Relaxed crystal structures

Mg2Rh3Al5 (R-3m), relaxed in r2SCAN:
{"group": "R-3m", "cell": {"a": 4.316, "c": 26.863}, "sites": [["Rh", "3a", 0, 0, 0], ["Rh", "6c", 0, 0, 0.2015], ["Mg", "6c", 0, 0, 0.3997], ["Al", "6c", 0, 0, 0.1052], ["Al", "6c", 0, 0, 0.3005], ["Al", "3b", 0, 0, 0.5]]}

Rh3Ir2Al5 (R-3m), relaxed in r2SCAN:
{"group": "R-3m", "cell": {"a": 4.221, "c": 25.837}, "sites": [["Rh", "3a", 0, 0, 0], ["Rh", "6c", 0, 0, 0.1999], ["Ir", "6c", 0, 0, 0.4], ["Al", "6c", 0, 0, 0.1002], ["Al", "6c", 0, 0, 0.2999], ["Al", "3b", 0, 0, 0.5]]}

Ba5Ca2Rh3 (Cmc21), relaxed in r2SCAN:
{"group": "Cmc2_1", "cell": {"a": 10.562, "b": 18.473, "c": 7.108}, "sites": [["Ca", "4a", 0, 0.3329, 0.03], ["Ca", "4a", 0, 0.1295, 0.2493], ["Ba", "8b", 0.1849, 0.938, 0.2599], ["Ba", "4a", 0, 0.5398, 0.1084], ["Ba", "8b", 0.8055, 0.7316, 0.0961], ["Rh", "4a", 0, 0.8093, 0.3778], ["Rh", "8b", 0.2224, 0.5977, 0.3588]]}

Rh3Cu2Al5 (R-3m), relaxed in r2SCAN:
{"group": "R-3m", "cell": {"a": 4.206, "c": 25.783}, "sites": [["Rh", "3a", 0, 0, 0], ["Rh", "6c", 0, 0, 0.2007], ["Cu", "6c", 0, 0, 0.4003], ["Al", "6c", 0, 0, 0.1], ["Al", "6c", 0, 0, 0.3004], ["Al", "3b", 0, 0, 0.5]]}

Li2Rh3Al5 (I4/m), relaxed in PBEsol:
{"group": "I4/m", "cell": {"a": 9.475, "c": 5.928}, "sites": [["Rh", "2a", 0, 0, 0], ["Rh", "2b", 0, 0, 0.5], ["Rh", "8h", 0.2995, 0.1012, 0], ["Li", "8h", 0.1982, 0.402, 0], ["Al", "16i", 0.0993, 0.1998, 0.2496], ["Al", "4d", 0, 0.5, 0.25]]}
